Relaxed structures from a DFT study of interstitial H at the Σ3 (112)[1-10] symmetric tilt grain boundary in L12 Al3Sc

They can include metastable forms and reference structures, such as a clean host or a free molecule. Learned potentials proposed many of the starting structures, and made any amorphous part.

A periodic cell (Al180HSc60), relaxed in r2SCAN with the first 40 atoms held:
241
Lattice="11.5587 7.0782 0 -11.5587 7.0782 0 0 0 25.6101" pbc="T T T"
Sc 0 2.244 0.125
Sc 0 9.322 0.125
Al -7.167 4.613 0.354
Al -4.392 4.613 0.354
Al 4.392 4.613 0.354
Al 7.167 4.613 0.354
Al -1.486 4.699 0.416
Al 1.485 4.699 0.416
Al -1.486 11.777 0.416
Al 1.485 11.777 0.416
Sc -2.957 2.21 0.86
Sc 2.957 2.21 0.86
Al -5.78 9.195 0.866
Al 5.779 9.195 0.866
Sc -2.957 9.288 0.86
Sc 2.957 9.288 0.86
Al -10.169 7.025 1.826
Al -1.39 7.025 1.826
Al 1.39 7.025 1.826
Al 10.169 7.025 1.826
Al -7.186 6.944 1.862
Al -4.374 6.944 1.862
Al 4.373 6.943 1.862
Al 7.185 6.943 1.862
Al -5.78 4.835 23.697
Sc -2.883 4.805 23.654
Sc 2.883 4.805 23.654
Al 5.779 4.835 23.697
Sc -2.883 11.883 23.654
Sc 2.883 11.883 23.654
Al 0 4.733 23.753
Al 0 11.811 23.753
Al -9.997 7.127 24.718
Al -1.562 7.127 24.718
Al 1.562 7.127 24.718
Al 9.997 7.127 24.718
Al -7.208 7.172 24.718
Al -4.351 7.172 24.718
Al 4.351 7.172 24.718
Al 7.208 7.172 24.718
Al -2.901 4.572 2.743
Al 2.901 4.571 2.741
Al -2.9 11.649 2.745
Al 2.901 11.649 2.744
Sc -5.78 4.562 2.777
Sc 0 4.615 2.778
Sc 5.779 4.562 2.777
Sc 0 11.694 2.778
Al -1.425 2.219 3.405
Al 1.421 2.22 3.407
Al -1.424 9.298 3.409
Al 1.422 9.299 3.409
Al -7.223 9.278 3.469
Al -4.336 9.279 3.471
Al 4.335 9.278 3.47
Al 7.223 9.28 3.471
Al -0.001 6.983 4.348
Al 0 14.059 4.349
Sc -8.676 6.964 4.356
Al -5.781 6.961 4.355
Sc -2.885 6.966 4.358
Sc 2.884 6.965 4.354
Al 5.779 6.961 4.353
Sc 8.675 6.966 4.357
Al -7.226 4.611 5.229
Al -4.336 4.611 5.225
Al -1.45 4.619 5.215
Al 1.442 4.62 5.215
Al 4.335 4.61 5.222
Al 7.226 4.611 5.226
Al -1.445 11.699 5.222
Al 1.445 11.698 5.222
Al -2.884 2.251 5.985
Sc -0.004 2.254 5.969
Al 2.879 2.251 5.984
Sc -5.782 9.315 6
Al -2.883 9.332 5.987
Sc -0.002 9.335 5.974
Al 2.881 9.332 5.986
Sc 5.779 9.315 5.998
Al -10.12 6.965 6.867
Al -7.235 6.954 6.861
Al -4.332 6.954 6.859
Al -1.441 6.967 6.866
Al 1.439 6.971 6.861
Al 4.329 6.955 6.855
Al 7.23 6.952 6.859
Al 10.118 6.965 6.868
Al -0.007 4.619 7.728
Sc 2.896 4.609 7.736
Al 5.78 4.592 7.747
Al 0 11.694 7.747
Al -5.782 4.591 7.752
Sc -2.901 4.608 7.756
Sc -2.894 11.686 7.764
Sc 2.894 11.689 7.766
Al -1.435 2.245 8.477
Al 1.43 2.242 8.472
Al -7.235 9.302 8.478
Al -4.333 9.298 8.474
Al -1.433 9.321 8.476
Al 1.433 9.322 8.477
Al 4.328 9.294 8.469
Al 7.226 9.296 8.472
Sc 5.777 6.947 9.337
Sc -5.784 6.952 9.336
Al -8.657 6.962 9.391
Al -2.908 6.954 9.381
Sc -0.006 6.982 9.401
Al 2.903 6.951 9.376
Al 8.654 6.952 9.386
Sc -0.001 14.051 9.401
Al 1.43 4.682 10.231
Al -1.51 4.691 10.357
Al 4.353 4.662 10.442
Al -1.49 11.77 10.369
Al 1.496 11.77 10.371
Al -7.2 4.664 10.489
Al -4.364 4.661 10.477
Al 7.2 4.661 10.486
Sc 2.887 9.347 10.848
Sc -2.881 9.353 10.848
Sc -2.892 2.271 10.851
Al -0.019 2.322 10.935
Sc 2.866 2.296 10.864
Al -5.783 9.325 10.895
Al 5.778 9.322 10.893
Al 0.003 9.421 10.947
Al -9.992 7.026 11.911
Al -7.206 6.991 11.916
Al -4.351 6.984 11.913
Al -1.562 7.033 11.91
Al 1.57 7.029 11.903
Al 4.35 6.969 11.922
Al 7.204 6.979 11.922
Al 9.998 7.03 11.915
H 1.766 3.992 12.471
Sc 0.025 4.811 12.879
Sc 0.007 11.906 12.922
Al -1.47 2.383 13.224
Al 1.49 9.448 13.221
Al -7.152 9.535 13.17
Al -4.387 9.542 13.159
Al -1.479 9.453 13.22
Al 4.394 9.534 13.161
Al 7.165 9.536 13.163
Al 1.463 2.344 13.264
Sc -2.953 4.859 13.655
Sc 2.978 4.854 13.723
Al -5.776 4.961 13.664
Al 5.799 4.956 13.687
Sc -2.946 11.944 13.669
Sc 2.961 11.941 13.664
Al -10.171 7.103 14.648
Al -1.383 7.12 14.623
Al 1.394 7.117 14.627
Al 10.174 7.131 14.634
Al -7.178 7.21 14.668
Al -4.365 7.21 14.663
Al 4.39 7.218 14.672
Al 7.195 7.211 14.673
Sc -0.002 2.449 15.606
Al -2.898 2.505 15.55
Al 2.904 2.502 15.558
Sc 0.005 9.53 15.583
Sc -5.767 9.592 15.591
Al -2.894 9.582 15.551
Al 2.905 9.582 15.55
Sc 5.784 9.595 15.586
Al 1.426 4.85 16.235
Al -1.421 4.851 16.218
Al -1.416 11.931 16.221
Al 1.43 11.927 16.223
Al -7.219 4.875 16.277
Al -4.332 4.878 16.274
Al 4.348 4.87 16.303
Al 7.233 4.877 16.282
Al 0.003 0.088 17.168
Sc -8.671 7.189 17.166
Al -5.773 7.194 17.163
Sc -2.879 7.189 17.161
Al 0.004 7.168 17.158
Sc 2.888 7.186 17.162
Al 5.787 7.194 17.165
Sc 8.681 7.191 17.167
Al -1.445 2.455 18.038
Al 1.448 2.454 18.041
Al -7.219 9.544 18.041
Al -4.327 9.544 18.038
Al -1.44 9.533 18.028
Al 1.448 9.53 18.029
Al 4.335 9.543 18.034
Al 7.228 9.545 18.037
Sc -5.777 4.841 18.806
Al -2.88 4.824 18.794
Sc 0.002 4.819 18.786
Al 2.885 4.825 18.801
Sc 5.786 4.842 18.811
Al -2.877 11.901 18.797
Sc 0.004 11.895 18.786
Al 2.884 11.902 18.795
Al -10.117 7.188 19.679
Al -7.229 7.202 19.668
Al -4.324 7.203 19.666
Al -1.437 7.19 19.675
Al 1.442 7.188 19.677
Al 4.33 7.203 19.667
Al 7.235 7.204 19.669
Al 10.122 7.189 19.68
Sc -2.893 2.47 20.574
Al 0.002 2.46 20.559
Sc 2.897 2.468 20.576
Sc -2.891 9.547 20.572
Al 0.002 9.537 20.555
Sc 2.895 9.548 20.571
Al -5.776 9.566 20.561
Al 5.781 9.567 20.56
Al -1.431 4.835 21.286
Al 1.433 4.836 21.286
Al -7.227 4.859 21.279
Al -4.327 4.86 21.277
Al 4.331 4.86 21.281
Al 7.232 4.859 21.279
Al -1.43 11.912 21.286
Al 1.433 11.913 21.285
Sc -5.777 7.208 22.143
Sc 5.781 7.209 22.143
Sc 0.001 0.098 22.214
Al -8.654 7.202 22.192
Al -2.902 7.204 22.191
Sc 0.001 7.176 22.212
Al 2.904 7.203 22.191
Al 8.657 7.203 22.191
Al -1.494 2.383 23.181
Al 1.494 2.383 23.182
Al -1.494 9.462 23.18
Al 1.494 9.461 23.18
Al -7.199 9.495 23.289
Al -4.359 9.496 23.289
Al 4.359 9.495 23.291
Al 7.199 9.496 23.291

A periodic cell (Al180HSc60), relaxed in r2SCAN with the first 40 atoms held:
241
Lattice="11.5587 7.0782 0 -11.5587 7.0782 0 0 0 25.6101" pbc="T T T"
Sc 0 2.244 0.125
Sc 0 9.322 0.125
Al -7.167 4.613 0.354
Al -4.392 4.613 0.354
Al 4.392 4.613 0.354
Al 7.167 4.613 0.354
Al -1.486 4.699 0.416
Al 1.485 4.699 0.416
Al -1.486 11.777 0.416
Al 1.485 11.777 0.416
Sc -2.957 2.21 0.86
Sc 2.957 2.21 0.86
Al -5.78 9.195 0.866
Al 5.779 9.195 0.866
Sc -2.957 9.288 0.86
Sc 2.957 9.288 0.86
Al -10.169 7.025 1.826
Al -1.39 7.025 1.826
Al 1.39 7.025 1.826
Al 10.169 7.025 1.826
Al -7.186 6.944 1.862
Al -4.374 6.944 1.862
Al 4.373 6.943 1.862
Al 7.185 6.943 1.862
Al -5.78 4.835 23.697
Sc -2.883 4.805 23.654
Sc 2.883 4.805 23.654
Al 5.779 4.835 23.697
Sc -2.883 11.883 23.654
Sc 2.883 11.883 23.654
Al 0 4.733 23.753
Al 0 11.811 23.753
Al -9.997 7.127 24.718
Al -1.562 7.127 24.718
Al 1.562 7.127 24.718
Al 9.997 7.127 24.718
Al -7.208 7.172 24.718
Al -4.351 7.172 24.718
Al 4.351 7.172 24.718
Al 7.208 7.172 24.718
Al -2.901 4.57 2.744
Al 2.902 4.57 2.743
Al -2.9 11.647 2.745
Al 2.901 11.646 2.744
Sc -5.78 4.56 2.777
Sc 0 4.614 2.778
Sc 5.78 4.56 2.776
Sc 0.001 11.691 2.778
Al -1.424 2.217 3.407
Al 1.423 2.218 3.408
Al -1.422 9.294 3.41
Al 1.423 9.296 3.411
Al -7.222 9.275 3.47
Al -4.335 9.277 3.472
Al 4.336 9.275 3.471
Al 7.223 9.277 3.473
Al 0.001 14.055 4.349
Sc -8.674 6.96 4.355
Al -5.78 6.957 4.355
Sc -2.884 6.962 4.358
Al 0.001 6.979 4.351
Sc 2.885 6.96 4.359
Al 5.779 6.957 4.356
Sc 8.675 6.962 4.357
Al -7.224 4.605 5.229
Al -4.334 4.606 5.228
Al -1.448 4.615 5.218
Al 1.445 4.615 5.218
Al 4.336 4.605 5.224
Al 7.228 4.607 5.227
Al -1.442 11.695 5.224
Al 1.445 11.693 5.222
Al -2.882 2.247 5.987
Sc -0.003 2.248 5.968
Al 2.882 2.247 5.982
Sc -5.777 9.31 5.998
Al -2.88 9.327 5.987
Sc 0.001 9.329 5.978
Al 2.883 9.326 5.989
Sc 5.779 9.308 6.001
Al -7.23 6.945 6.858
Al -4.328 6.947 6.86
Al 4.329 6.945 6.86
Al 7.232 6.946 6.86
Al -10.12 6.955 6.866
Al -1.44 6.961 6.868
Al 1.442 6.961 6.868
Al 10.12 6.96 6.869
Al -0.006 4.612 7.723
Sc 2.896 4.598 7.75
Al 5.782 4.585 7.749
Al -5.779 4.582 7.752
Sc -2.896 4.603 7.763
Sc -2.892 11.682 7.767
Al 0.001 11.689 7.751
Sc 2.896 11.678 7.766
Al -1.428 2.24 8.478
Al 1.431 2.23 8.463
Al -7.227 9.289 8.465
Al -4.328 9.29 8.472
Al -1.432 9.316 8.477
Al 1.435 9.313 8.481
Al 4.329 9.285 8.474
Al 7.231 9.289 8.473
Sc -5.78 6.942 9.337
Sc 5.781 6.941 9.336
Al -8.652 6.943 9.381
Al -2.904 6.948 9.385
Al 2.9 6.929 9.405
Al 8.658 6.95 9.384
Sc -0.004 6.975 9.404
Sc 0.004 14.052 9.407
Al 1.42 4.638 10.247
Al -1.501 4.687 10.371
Al -1.489 11.769 10.372
Al 1.496 11.767 10.377
Al 4.363 4.648 10.461
Al -7.196 4.654 10.489
Al -4.361 4.655 10.486
Al 7.203 4.655 10.487
Sc -2.884 2.265 10.85
Sc 2.884 2.257 10.836
Sc -2.877 9.344 10.848
Al -5.778 9.315 10.89
Sc 2.885 9.341 10.853
Al 5.779 9.313 10.894
Al 0.002 9.435 10.944
Al 0.001 2.332 10.954
Al -9.995 7.025 11.916
Al -7.204 6.979 11.918
Al -4.351 6.982 11.915
Al -1.553 7.024 11.919
Al 4.355 6.974 11.922
Al 7.205 6.977 11.921
Al 10 7.026 11.917
Al 1.523 7.078 11.92
H 1.755 5.173 12.148
Sc 0.017 4.838 12.911
Sc 0.001 11.918 12.93
Al -1.485 2.373 13.223
Al 1.497 2.369 13.229
Al -4.39 9.549 13.156
Al -1.478 9.454 13.222
Al 1.49 9.478 13.227
Al 4.394 9.546 13.161
Al 7.168 9.546 13.16
Al -7.173 9.551 13.154
Sc -2.954 4.87 13.662
Sc 2.966 4.873 13.701
Al -5.778 4.965 13.665
Al 5.789 4.967 13.681
Sc -2.952 11.946 13.672
Sc 2.959 11.95 13.672
Al -10.168 7.132 14.633
Al -1.382 7.132 14.633
Al 10.174 7.133 14.635
Al -7.184 7.219 14.666
Al -4.371 7.217 14.665
Al 1.392 7.154 14.651
Al 4.379 7.221 14.672
Al 7.191 7.218 14.67
Al -2.9 2.514 15.551
Sc 0.001 2.469 15.586
Al 2.902 2.512 15.559
Sc -5.778 9.601 15.581
Al -2.9 9.589 15.55
Sc 0 9.551 15.586
Al 2.903 9.589 15.555
Sc 5.782 9.599 15.585
Al -1.424 4.862 16.22
Al 1.424 4.865 16.227
Al -1.423 11.94 16.222
Al 1.427 11.942 16.221
Al -7.22 4.882 16.279
Al -4.335 4.884 16.275
Al 4.342 4.881 16.296
Al 7.225 4.884 16.279
Al 0.002 0.102 17.16
Sc -8.673 7.195 17.166
Al -5.777 7.201 17.16
Sc -2.883 7.197 17.163
Al 0.001 7.181 17.161
Sc 2.888 7.194 17.17
Al 5.784 7.201 17.164
Sc 8.678 7.197 17.166
Al -1.443 2.462 18.03
Al 1.445 2.461 18.033
Al -7.224 9.549 18.037
Al -1.445 9.541 18.029
Al 1.446 9.54 18.032
Al -4.333 9.551 18.035
Al 4.334 9.55 18.036
Al 7.226 9.551 18.036
Sc -5.778 4.847 18.805
Al -2.881 4.829 18.794
Sc 0.001 4.826 18.785
Al 2.882 4.829 18.799
Sc 5.782 4.847 18.81
Al -2.88 11.908 18.796
Sc 0.002 11.905 18.784
Al 2.883 11.909 18.795
Al -10.119 7.194 19.677
Al -7.23 7.207 19.667
Al -4.327 7.208 19.666
Al -1.439 7.196 19.676
Al 1.44 7.194 19.678
Al 4.329 7.208 19.669
Al 7.234 7.209 19.668
Al 10.121 7.196 19.677
Sc -2.893 2.474 20.572
Al 0.001 2.464 20.557
Sc 2.894 2.473 20.573
Al 0 9.542 20.556
Al -5.779 9.57 20.56
Sc -2.893 9.552 20.571
Sc 2.894 9.552 20.573
Al 5.78 9.57 20.56
Al -1.432 4.838 21.285
Al 1.432 4.839 21.285
Al -7.228 4.863 21.279
Al -4.328 4.864 21.277
Al 4.33 4.862 21.28
Al 7.231 4.863 21.278
Al -1.432 11.916 21.285
Al 1.432 11.918 21.285
Sc -5.778 7.21 22.142
Sc 5.781 7.21 22.143
Sc 0.001 0.1 22.213
Al -8.655 7.205 22.192
Al -2.903 7.205 22.191
Sc 0 7.178 22.212
Al 2.904 7.205 22.193
Al 8.656 7.205 22.191
Al -1.495 2.384 23.181
Al 1.494 2.384 23.182
Al -1.494 9.463 23.18
Al 1.494 9.462 23.181
Al -7.2 9.495 23.291
Al -4.36 9.497 23.29
Al 4.359 9.495 23.291
Al 7.198 9.497 23.291

A periodic cell (Al180HSc60), relaxed in r2SCAN with the first 40 atoms held:
241
Lattice="11.5587 7.0782 0 -11.5587 7.0782 0 0 0 25.6101" pbc="T T T"
Sc 0 2.244 0.125
Sc 0 9.322 0.125
Al -7.167 4.613 0.354
Al -4.392 4.613 0.354
Al 4.392 4.613 0.354
Al 7.167 4.613 0.354
Al -1.486 4.699 0.416
Al 1.485 4.699 0.416
Al -1.486 11.777 0.416
Al 1.485 11.777 0.416
Sc -2.957 2.21 0.86
Sc 2.957 2.21 0.86
Al -5.78 9.195 0.866
Al 5.779 9.195 0.866
Sc -2.957 9.288 0.86
Sc 2.957 9.288 0.86
Al -10.169 7.025 1.826
Al -1.39 7.025 1.826
Al 1.39 7.025 1.826
Al 10.169 7.025 1.826
Al -7.186 6.944 1.862
Al -4.374 6.944 1.862
Al 4.373 6.943 1.862
Al 7.185 6.943 1.862
Al -5.78 4.835 23.697
Sc -2.883 4.805 23.654
Sc 2.883 4.805 23.654
Al 5.779 4.835 23.697
Sc -2.883 11.883 23.654
Sc 2.883 11.883 23.654
Al 0 4.733 23.753
Al 0 11.811 23.753
Al -9.997 7.127 24.718
Al -1.562 7.127 24.718
Al 1.562 7.127 24.718
Al 9.997 7.127 24.718
Al -7.208 7.172 24.718
Al -4.351 7.172 24.718
Al 4.351 7.172 24.718
Al 7.208 7.172 24.718
Al -2.9 4.571 2.744
Al 2.902 4.571 2.743
Al -2.899 11.65 2.745
Al 2.902 11.649 2.744
Sc -5.779 4.562 2.777
Sc 0.001 4.615 2.777
Sc 5.78 4.562 2.777
Sc 0.001 11.694 2.778
Al -1.423 2.219 3.408
Al 1.423 2.22 3.408
Al -1.422 9.298 3.408
Al 1.424 9.299 3.409
Al -7.222 9.278 3.469
Al -4.335 9.28 3.471
Al 4.336 9.278 3.47
Al 7.223 9.279 3.471
Al 0.001 6.982 4.348
Sc -8.674 6.965 4.356
Al -5.779 6.961 4.354
Sc -2.883 6.966 4.357
Sc 2.885 6.965 4.356
Al 5.78 6.961 4.354
Sc 8.676 6.965 4.358
Al 0.001 14.06 4.35
Al -7.224 4.61 5.228
Al -4.332 4.61 5.224
Al -1.443 4.621 5.219
Al 1.446 4.62 5.218
Al 4.336 4.61 5.226
Al 7.228 4.61 5.226
Al -1.442 11.7 5.222
Al 1.446 11.698 5.222
Al -2.88 2.252 5.985
Sc 0 2.256 5.973
Al 2.883 2.253 5.985
Sc -5.778 9.314 5.997
Al -2.88 9.331 5.985
Sc 0.001 9.335 5.974
Al 2.883 9.332 5.986
Sc 5.781 9.314 5.998
Al -10.118 6.965 6.868
Al -7.231 6.953 6.858
Al -4.328 6.953 6.856
Al -1.438 6.967 6.864
Al 1.441 6.966 6.863
Al 4.331 6.952 6.856
Al 7.233 6.953 6.859
Al 10.121 6.966 6.869
Al -5.778 4.592 7.749
Al 0.001 4.617 7.739
Al 5.782 4.591 7.75
Al 0.002 11.696 7.747
Sc -2.894 4.609 7.755
Sc 2.897 4.609 7.755
Sc -2.892 11.687 7.763
Sc 2.896 11.687 7.764
Al -1.432 2.244 8.475
Al 1.434 2.245 8.474
Al -7.229 9.297 8.469
Al -4.33 9.297 8.471
Al -1.431 9.322 8.475
Al 1.434 9.324 8.476
Al 4.333 9.297 8.469
Al 7.232 9.297 8.472
Sc -5.78 6.95 9.333
Sc 5.782 6.949 9.335
Al -8.654 6.955 9.383
Al -2.905 6.956 9.378
Sc -0.001 6.981 9.395
Al 2.906 6.955 9.376
Al 8.657 6.956 9.385
Sc 0.001 14.06 9.404
Al -1.496 4.695 10.342
Al 1.496 4.694 10.341
Al -1.492 11.774 10.371
Al 1.495 11.775 10.371
Al -7.195 4.664 10.481
Al -4.357 4.664 10.476
Al 4.365 4.659 10.467
Al 7.203 4.663 10.485
Sc 2.882 2.278 10.848
Sc -2.884 9.352 10.846
Sc 2.89 9.356 10.844
Sc -2.879 2.278 10.851
Al 0.001 2.346 10.94
Al -5.781 9.322 10.89
Al 5.784 9.325 10.892
Al 0.002 9.425 10.941
Al -9.997 7.032 11.912
Al -7.207 6.987 11.914
Al -4.353 6.982 11.913
Al -1.564 7.031 11.902
Al 1.563 7.05 11.888
Al 4.354 6.982 11.914
Al 7.208 6.986 11.914
Al 10.001 7.032 11.914
Sc -0.001 4.832 12.858
Sc 0.001 11.914 12.924
Al -1.471 2.381 13.225
Al 1.478 2.371 13.218
Al -7.169 9.539 13.159
Al -4.395 9.539 13.156
Al -1.481 9.458 13.216
Al 1.49 9.473 13.21
Al 4.391 9.536 13.157
Al 7.168 9.542 13.162
Sc -2.947 4.864 13.669
Sc 2.93 4.863 13.695
Al -5.772 4.962 13.666
Al 5.774 4.972 13.671
Sc -2.961 11.946 13.664
Sc 2.964 11.95 13.66
H 1.17 5.274 14.455
Al -10.168 7.125 14.631
Al -1.391 7.131 14.627
Al 10.174 7.128 14.632
Al 1.417 7.179 14.63
Al -7.181 7.212 14.663
Al -4.368 7.209 14.665
Al 4.363 7.21 14.666
Al 7.186 7.213 14.666
Al -2.901 9.585 15.549
Sc 0.001 2.45 15.602
Al -2.9 2.502 15.551
Al 2.901 2.49 15.552
Sc 0.002 9.537 15.579
Sc -5.777 9.593 15.583
Al 2.902 9.597 15.553
Sc 5.778 9.589 15.583
Al -1.432 4.849 16.231
Al -1.422 11.933 16.215
Al 1.426 11.935 16.215
Al 1.488 4.812 16.332
Al -7.221 4.875 16.276
Al -4.334 4.875 16.276
Al 4.346 4.874 16.284
Al 7.227 4.876 16.28
Al 0.003 7.16 17.139
Al 0 0.089 17.161
Sc -8.674 7.185 17.166
Al -5.777 7.195 17.162
Sc -2.883 7.191 17.164
Sc 2.886 7.188 17.167
Al 5.782 7.194 17.163
Sc 8.676 7.189 17.163
Al 1.445 2.441 18.049
Al -1.447 2.452 18.035
Al -7.228 9.546 18.037
Al -4.334 9.544 18.037
Al -1.444 9.533 18.025
Al 1.444 9.531 18.027
Al 4.334 9.545 18.034
Al 7.226 9.545 18.035
Sc -5.779 4.841 18.805
Al -2.883 4.824 18.795
Sc 0.001 4.815 18.79
Al 2.89 4.824 18.821
Sc 5.784 4.842 18.808
Al -2.88 11.901 18.794
Sc 0.002 11.896 18.782
Al 2.883 11.902 18.793
Al -10.117 7.184 19.681
Al -7.229 7.202 19.667
Al -4.326 7.203 19.666
Al -1.44 7.189 19.674
Al 1.438 7.189 19.675
Al 4.33 7.203 19.668
Al 7.233 7.204 19.666
Al 10.12 7.188 19.678
Sc -2.895 2.47 20.573
Al 0.001 2.458 20.561
Sc 2.897 2.465 20.582
Sc -2.893 9.547 20.57
Al 0 9.538 20.553
Sc 2.893 9.546 20.569
Al -5.776 9.565 20.559
Al 5.779 9.567 20.559
Al -1.432 4.833 21.287
Al 1.432 4.834 21.288
Al -7.229 4.859 21.278
Al -4.329 4.859 21.277
Al 4.335 4.857 21.284
Al 7.233 4.86 21.277
Al -1.431 11.911 21.285
Al 1.432 11.911 21.285
Sc -5.778 7.208 22.143
Sc 5.781 7.209 22.142
Sc 0 0.097 22.215
Al -8.655 7.2 22.193
Al -2.902 7.203 22.19
Sc 0 7.176 22.209
Al 2.903 7.203 22.192
Al 8.656 7.203 22.191
Al -1.495 2.383 23.182
Al 1.494 2.382 23.184
Al -1.494 9.462 23.179
Al 1.493 9.461 23.18
Al -7.199 9.494 23.296
Al -4.36 9.496 23.287
Al 4.358 9.494 23.29
Al 7.198 9.496 23.289
